Relaxed crystal structures

MnNi4 (I4/m), relaxed in PBEsol:
{"group": "I4/m", "cell": {"a": 5.519, "c": 3.467}, "sites": [["Mn", "2a", 0, 0, 0], ["Ni", "8h", 0.2002, 0.4001, 0]]}

UTc2Ni (P4/mmm), relaxed in r2SCAN:
{"group": "P4/mmm", "cell": {"a": 4.036, "c": 3.7}, "sites": [["U", "1a", 0, 0, 0], ["Tc", "2e", 0, 0.5, 0.5], ["Ni", "1c", 0.5, 0.5, 0]]}

UTc2Ni (I4/mmm), relaxed in r2SCAN:
{"group": "I4/mmm", "cell": {"a": 4.021, "c": 7.492}, "sites": [["U", "2a", 0, 0, 0], ["Tc", "4d", 0, 0.5, 0.25], ["Ni", "2b", 0, 0, 0.5]]}

UTc2Ni (I4/mmm), no spin, relaxed in r2SCAN:
{"group": "I4/mmm", "cell": {"a": 3.999, "c": 7.532}, "sites": [["U", "2a", 0, 0, 0], ["Tc", "4d", 0, 0.5, 0.25], ["Ni", "2b", 0, 0, 0.5]]}

GdNiBi (F-43m), relaxed in PBEsol:
{"group": "F-43m", "cell": {"a": 6.427}, "sites": [["Gd", "4a", 0, 0, 0], ["Ni", "4c", 0.25, 0.25, 0.25], ["Bi", "4b", 0.5, 0.5, 0.5]]}
